Relaxed crystal structures

Lu2Hf2O7 (C2/m), relaxed in r2SCAN:
{"group": "C2/m", "cell": {"a": 6.805, "b": 9.298, "c": 5.509, "beta": 100.06}, "sites": [["Lu", "4g", 0, 0.31, 0], ["Hf", "4i", 0.2572, 0, 0.3985], ["O", "2c", 0, 0, 0.5], ["O", "4i", 0.4415, 0, 0.733], ["O", "8j", 0.2315, 0.1759, 0.1989]]}

Lu3SbO7 (Cmcm), relaxed in r2SCAN:
{"group": "Cmcm", "cell": {"a": 7.316, "b": 10.323, "c": 7.347}, "sites": [["Lu", "4a", 0, 0, 0], ["Lu", "8g", 0.2337, 0.2657, 0.25], ["Sb", "4b", 0, 0.5, 0], ["O", "4c", 0, 0.1381, 0.25], ["O", "4c", 0, 0.4276, 0.25], ["O", "4c", 0, 0.8694, 0.25], ["O", "16h", 0.1988, 0.3745, 0.5314]]}

Lu2Ge2O7 (C2/m), relaxed in r2SCAN:
{"group": "C2/m", "cell": {"a": 6.862, "b": 8.99, "c": 4.953, "beta": 102.37}, "sites": [["Lu", "4g", 0, 0.3071, 0], ["Ge", "4i", 0.231, 0, 0.4084], ["O", "2c", 0, 0, 0.5], ["O", "4i", 0.4023, 0, 0.7252], ["O", "8j", 0.2398, 0.1606, 0.211]]}

Lu2Zr2O7 (C2/m), relaxed in r2SCAN:
{"group": "C2/m", "cell": {"a": 6.856, "b": 9.274, "c": 5.538, "beta": 100}, "sites": [["Lu", "4g", 0, 0.3102, 0], ["Zr", "4i", 0.2572, 0, 0.3993], ["O", "2c", 0, 0, 0.5], ["O", "4i", 0.4422, 0, 0.7356], ["O", "8j", 0.2323, 0.1775, 0.1991]]}

Pb2Lu2O7 (Fd-3m), relaxed in r2SCAN:
{"group": "Fd-3m", "origin": 2, "cell": {"a": 10.558}, "sites": [["Pb", "16c", 0, 0, 0], ["Lu", "16d", 0.5, 0.5, 0.5], ["O", "8b", 0.375, 0.375, 0.375], ["O", "48f", 0.351, 0.125, 0.125]]}
